Relaxed point defects in AsTiAlO6 (P321)

Each is one defect in a periodic cell, named by the atoms that it adds and removes. Nearby atoms may have rearranged, and its site needn't be the most stable one. Unless it was free, the lattice is the bulk crystal's, which may come from another functional.

One interstitial F atom (Al9As9FO54Ti9, charge -1), loosely relaxed in r2SCAN:
82
Lattice="8.1432 0 -4.4098 -4.0716 7.0522 -4.4098 4.0716 7.0522 4.4098" pbc="T T T"
Al 5.275 4.937 -6.634
Al 5.281 9.189 -6.639
Al 1.662 7.084 -6.51
O 4.043 3.901 -5.663
O 6.794 8.614 -5.685
O 5.334 10.863 -5.742
O 6.76 4.034 -5.612
O 1.33 8.66 -5.622
O 0.091 6.223 -5.474
O 5.4 6.357 -5.415
O 4.025 8.606 -5.372
O 2.808 6.302 -5.3
Ti 6.635 2.534 -4.468
Ti 7.027 7.057 -4.454
Ti 2.611 4.482 -4.405
Ti -1.15 7.086 -4.365
As 4.093 7.073 -4.357
Ti 2.625 9.656 -4.388
As 8.101 14.082 -4.399
Ti 6.402 11.635 -4.333
O 6.834 0.806 -3.4
O 4.036 5.528 -3.386
O -2.764 7.769 -3.407
O 5.435 7.769 -3.387
O 2.796 7.905 -3.374
O 8.261 8.003 -3.407
O 8.052 12.58 -3.421
O 8.121 3.137 -3.254
O 5.305 3.155 -3.268
O 6.766 5.381 -3.334
O 2.709 2.979 -3.247
O 1.342 5.448 -3.167
O -1.33 5.485 -3.163
O 0.122 7.891 -3.228
O 6.718 10.078 -3.243
O 1.269 10.264 -3.217
O 4.088 10.256 -3.117
O 5.68 12.418 -2.686
As 8.135 4.704 -2.356
Al 9.735 7.055 -2.301
Al 1.224 2.085 -2.236
As 4.069 2.306 -2.228
As 0 4.685 -2.215
Al 5.318 4.883 -2.239
Al 1.623 7.052 -2.204
Al 5.316 9.172 -2.151
As -0.012 9.421 -2.187
As 8.104 9.417 -2.249
As 4.067 11.747 -2.057
Al 1.173 11.966 -2.133
O 8.109 6.41 -1.655
O 2.739 1.558 -1.253
O 4.08 3.854 -1.268
O 9.465 8.642 -1.305
O 1.253 3.816 -1.198
O 6.786 4.057 -1.237
O 0.129 6.209 -1.194
O 1.333 8.641 -1.242
O 6.85 8.623 -1.25
O -0.057 10.927 -1.227
O 2.678 11.072 -1.097
O -0.078 1.486 -1.016
O 2.818 6.233 -1.017
O 10.821 6.243 -0.978
O 5.467 6.278 -0.994
O 4.021 8.537 -0.999
O 5.268 10.799 -1.015
O 1.296 13.39 -0.971
Ti 2.628 4.463 -0.048
Ti 7.147 6.832 -0.026
As 4.124 7.026 -0.009
Ti 2.567 9.566 0.022
F 8.503 5.357 0.081
O 4.024 5.509 0.992
O 5.457 7.732 0.972
O 2.807 7.829 0.987
O 2.724 2.983 1.118
O 1.354 5.447 1.114
O 8.292 7.806 1.193
O 4.042 10.191 1.25
O 1.242 10.291 1.167
O 6.759 5.484 1.411

One interstitial F atom (Al9As9FO54Ti9, charge +1), loosely relaxed in r2SCAN:
82
Lattice="8.1432 0 -4.4098 -4.0716 7.0522 -4.4098 4.0716 7.0522 4.4098" pbc="T T T"
Al 5.255 4.889 -6.656
Al 1.621 7.035 -6.668
Al 5.174 9.26 -6.658
O 6.321 8.081 -5.852
O 4.046 3.847 -5.656
O 1.312 8.623 -5.672
O 6.76 4.037 -5.624
O 0.134 6.218 -5.619
O 5.287 10.855 -5.614
O 3.931 8.537 -5.472
O 2.734 6.207 -5.428
O 5.308 6.176 -5.374
O 7.236 9.015 -5.298
Ti 6.605 2.576 -4.455
Ti -1.031 7.005 -4.482
Ti 2.62 9.578 -4.483
Ti 6.692 11.435 -4.464
Ti 2.571 4.466 -4.427
As 4.03 6.997 -4.427
Ti 6.994 7.003 -4.402
O 6.856 0.786 -3.47
F -2.809 7.839 -3.472
O 2.76 7.842 -3.451
O 8.063 12.598 -3.482
O 3.945 5.506 -3.388
O 5.379 7.744 -3.442
O 5.296 3.2 -3.252
O 1.285 10.346 -3.332
O 2.677 2.979 -3.239
O 8.087 3.187 -3.23
O -1.364 5.517 -3.189
O 1.289 5.473 -3.203
O 6.771 5.464 -3.199
O 0.099 7.926 -3.215
O 8.254 7.854 -3.209
O 6.734 10.068 -3.184
O 4.06 10.188 -3.216
O 5.411 12.486 -3.222
Al 9.711 7.049 -2.276
As 0.137 9.509 -2.308
As 4.088 11.715 -2.271
Al 1.273 12.056 -2.256
Al 1.216 2.128 -2.231
As 4.052 2.328 -2.219
As -0.015 4.716 -2.223
As 8.104 4.718 -2.232
Al 5.256 4.913 -2.212
Al 1.611 7.05 -2.221
Al 5.28 9.148 -2.219
As 8.127 9.377 -2.21
O 9.468 8.625 -1.25
O 1.454 8.698 -1.335
O 0.078 11.043 -1.296
O 2.732 1.552 -1.229
O 1.241 3.837 -1.191
O 4.036 3.856 -1.24
O 6.751 4.036 -1.215
O 0.116 6.217 -1.182
O 8.231 6.196 -1.195
O 6.8 8.608 -1.246
O 5.301 10.885 -1.195
O 2.718 11.132 -1.211
O 10.851 6.192 -1.097
O -0.072 1.503 -1.027
O 2.759 6.229 -1.004
O 5.398 6.325 -1.011
O 4.028 8.569 -1.003
O 1.347 13.44 -0.99
Ti 2.58 4.487 -0.025
As 4.057 7.052 -0.017
Ti 7.011 7.059 -0.029
Ti 2.601 9.628 -0.036
O 4.004 5.541 0.979
O 5.405 7.75 0.991
O 2.76 7.869 0.964
O 1.216 10.255 1.145
O 2.682 2.973 1.219
O 1.291 5.442 1.203
O 6.849 5.493 1.208
O 8.259 7.878 1.155
O 4.05 10.237 1.216
As 3.932 6.992 4.253

One interstitial F atom (Al9As9FO54Ti9, charge +3), loosely relaxed in r2SCAN:
82
Lattice="8.1432 0 -4.4098 -4.0716 7.0522 -4.4098 4.0716 7.0522 4.4098" pbc="T T T"
Al 5.297 4.834 -6.773
Al 1.629 7.073 -6.657
Al 5.185 9.35 -6.645
O 6.458 7.27 -6.11
O 4.052 3.922 -5.711
O 1.319 8.657 -5.666
O 6.749 4.075 -5.639
O 0.15 6.223 -5.619
O 6.543 8.582 -5.561
O 5.291 10.904 -5.588
O 5.379 6.313 -5.457
O 2.78 6.275 -5.417
O 3.973 8.572 -5.442
Ti 6.608 2.607 -4.451
Ti 2.556 4.488 -4.452
Ti -1.054 7.019 -4.549
Ti 2.592 9.643 -4.489
Ti 6.647 11.532 -4.407
Ti 7.163 6.893 -4.258
As 3.964 7.114 -4.338
O 6.858 0.824 -3.468
O 4.038 5.539 -3.487
F -2.815 7.964 -3.48
O 8.082 12.641 -3.478
O 5.395 7.733 -3.439
O 2.714 7.905 -3.389
O 2.694 3.01 -3.272
O 5.304 3.234 -3.254
O 6.761 10.037 -3.296
O 1.263 10.346 -3.316
O 8.08 3.24 -3.209
O -1.328 5.502 -3.218
O 1.324 5.475 -3.214
O 6.775 5.459 -3.169
O 0.051 7.91 -3.222
O 8.275 7.896 -3.242
O 4.056 10.213 -3.229
O 5.411 12.517 -3.208
As 0.085 9.495 -2.361
Al 9.742 7.079 -2.252
As 4.065 11.732 -2.273
Al 1.22 2.136 -2.243
As 4.057 2.358 -2.236
As 0.014 4.693 -2.238
As 8.131 4.742 -2.183
Al 5.244 4.936 -2.191
Al 1.579 7.048 -2.191
Al 5.279 9.164 -2.24
As 8.123 9.425 -2.215
Al 1.23 12.023 -2.238
O 2.74 1.559 -1.257
O 4.027 3.881 -1.251
O 6.806 8.649 -1.272
O 1.232 8.662 -1.27
O 9.457 8.665 -1.261
O -0.038 10.926 -1.276
O 1.253 3.8 -1.216
O 6.75 4.079 -1.192
O 8.238 6.24 -1.194
O 5.306 10.896 -1.225
O 2.685 11.123 -1.222
O 0.239 6.126 -1.121
O 10.869 6.216 -1.087
O -0.083 1.526 -1.044
O 2.788 6.238 -1.025
O 5.405 6.352 -1.012
O 3.988 8.58 -1.03
O 1.335 13.442 -0.985
Ti 2.561 4.527 -0.05
As 4.065 7.06 -0.017
Ti 7.01 7.087 -0.013
Ti 2.611 9.622 -0.042
O 2.754 7.875 0.947
O 3.995 5.548 0.985
O 5.403 7.779 0.974
O 1.223 10.25 1.119
O 2.661 2.992 1.195
O 1.281 5.482 1.215
O 6.827 5.51 1.219
O 8.269 7.902 1.153
O 4.048 10.233 1.189
As 3.934 7.042 4.259

One interstitial F atom (Al9As9FO54Ti9, atomic moments summing to 0.9 μB), loosely relaxed in r2SCAN:
82
Lattice="8.1432 0 -4.4098 -4.0716 7.0522 -4.4098 4.0716 7.0522 4.4098" pbc="T T T"
Al 5.279 4.918 -6.623
Al 5.287 9.173 -6.626
Al 1.628 7.067 -6.53
O 4.048 3.875 -5.654
O 6.798 8.621 -5.664
O 5.3 10.91 -5.651
O 6.758 4.011 -5.604
O 1.335 8.657 -5.608
O 0.089 6.21 -5.514
O 5.395 6.343 -5.418
O 4.021 8.593 -5.383
O 2.791 6.27 -5.34
Ti 6.613 2.516 -4.451
Ti 7.013 7.05 -4.456
Ti 2.603 4.471 -4.386
Ti -1.15 7.065 -4.379
As 4.075 7.059 -4.379
Ti 2.618 9.64 -4.393
Ti 6.611 11.545 -4.422
O 6.815 0.772 -3.422
O 4.019 5.523 -3.396
O -2.761 7.752 -3.408
O 5.425 7.754 -3.398
O 2.788 7.884 -3.389
O 8.26 7.95 -3.354
O 8.074 12.564 -3.44
O 6.761 5.371 -3.327
O 2.697 2.994 -3.216
O 8.125 3.107 -3.229
O 5.308 3.172 -3.241
O 1.33 5.444 -3.169
O -1.336 5.467 -3.164
O 0.118 7.881 -3.226
O 6.747 10.048 -3.245
O 1.256 10.261 -3.216
O 4.082 10.243 -3.14
O 5.618 12.368 -2.785
As 8.11 4.657 -2.353
Al 9.75 7.033 -2.293
Al 1.224 2.103 -2.208
As 4.065 2.333 -2.186
As -0.009 4.679 -2.212
Al 5.304 4.899 -2.229
Al 1.615 7.042 -2.208
Al 5.304 9.165 -2.177
As -0.006 9.395 -2.203
As 8.117 9.395 -2.23
Al 1.208 11.967 -2.179
As 4.059 11.72 -2.079
O 8.028 6.356 -1.643
O 9.446 8.594 -1.273
O 2.732 1.582 -1.207
O 1.245 3.826 -1.181
O 4.079 3.874 -1.237
O 6.792 4.064 -1.213
O 0.112 6.202 -1.188
O 1.327 8.633 -1.237
O 6.83 8.616 -1.234
O -0.038 10.922 -1.223
O 2.669 11.075 -1.125
O -0.076 1.497 -1.009
O 2.793 6.228 -1.007
O 10.911 6.223 -1.043
O 5.442 6.303 -0.995
O 4.016 8.542 -0.998
O 5.28 10.807 -1.047
O 1.328 13.385 -0.992
Ti 2.613 4.464 -0.032
F 8.76 5.933 0.044
As 4.097 7.025 -0.013
Ti 7.068 6.977 0.009
As 12.187 7.032 -0.013
Ti 2.577 9.569 0.021
O 4.024 5.51 0.989
O 5.445 7.739 0.985
O 2.797 7.833 0.984
O 2.704 2.99 1.165
O 1.336 5.428 1.153
O 8.253 7.883 1.243
O 4.046 10.19 1.246
O 1.244 10.26 1.178
O 6.815 5.45 1.312

One interstitial F atom (Al9As9FO54Ti9, charge +2, atomic moments summing to 0.9 μB), loosely relaxed in r2SCAN:
82
Lattice="8.1432 0 -4.4098 -4.0716 7.0522 -4.4098 4.0716 7.0522 4.4098" pbc="T T T"
Al 5.266 4.867 -6.706
Al 1.622 7.059 -6.662
Al 5.243 9.324 -6.631
O 6.511 7.58 -6.013
O 4.032 3.884 -5.688
O 1.329 8.642 -5.676
O 6.757 4.045 -5.634
O 0.131 6.22 -5.62
O 5.287 10.922 -5.598
O 4.031 8.546 -5.459
O 6.811 8.889 -5.536
O 2.748 6.247 -5.421
O 5.301 6.132 -5.328
Ti -1.05 7.017 -4.513
Ti 2.602 9.599 -4.479
Ti 6.612 2.596 -4.444
Ti 2.548 4.48 -4.443
As 4.015 7.047 -4.397
Ti 6.65 11.531 -4.413
Ti 7.083 6.898 -4.296
O 6.855 0.811 -3.472
O 5.422 7.742 -3.468
F -2.804 7.928 -3.495
O 8.067 12.637 -3.476
O 3.972 5.524 -3.411
O 2.756 7.877 -3.429
O 2.683 2.994 -3.263
O 5.295 3.217 -3.254
O 0.094 7.933 -3.26
O 6.754 10.065 -3.265
O 1.277 10.339 -3.318
O 8.097 3.201 -3.203
O 6.76 5.424 -3.178
O -1.362 5.536 -3.181
O 1.296 5.477 -3.223
O 8.258 7.891 -3.25
O 4.057 10.207 -3.228
O 5.4 12.513 -3.213
Al 9.718 7.072 -2.27
As 0.081 9.504 -2.336
As 4.059 11.728 -2.272
Al 1.233 12.035 -2.251
Al 1.214 2.138 -2.248
As 4.052 2.343 -2.23
As -0.007 4.705 -2.236
As 8.113 4.721 -2.2
Al 5.242 4.912 -2.188
Al 1.586 7.056 -2.22
Al 5.277 9.16 -2.245
As 8.123 9.407 -2.221
O 2.734 1.549 -1.259
O 6.796 8.634 -1.274
O 1.297 8.676 -1.293
O 9.456 8.65 -1.263
O -0.007 10.976 -1.294
O 1.244 3.809 -1.223
O 4.025 3.865 -1.246
O 6.751 4.05 -1.19
O 8.22 6.231 -1.206
O 5.298 10.894 -1.223
O 2.688 11.128 -1.217
O 0.196 6.143 -1.149
O 10.856 6.221 -1.094
O -0.082 1.523 -1.046
O 2.77 6.246 -1.03
O 5.398 6.343 -1.021
O 3.996 8.579 -1.033
O 1.331 13.441 -0.992
Ti 2.549 4.523 -0.053
As 4.055 7.061 -0.029
Ti 7.005 7.081 -0.026
Ti 2.59 9.623 -0.042
O 2.75 7.877 0.945
O 3.991 5.551 0.973
O 5.396 7.773 0.969
O 1.218 10.267 1.131
O 2.674 3.008 1.151
O 1.269 5.473 1.202
O 6.826 5.507 1.212
O 8.263 7.891 1.151
O 4.039 10.242 1.187
As 3.935 7.035 4.25
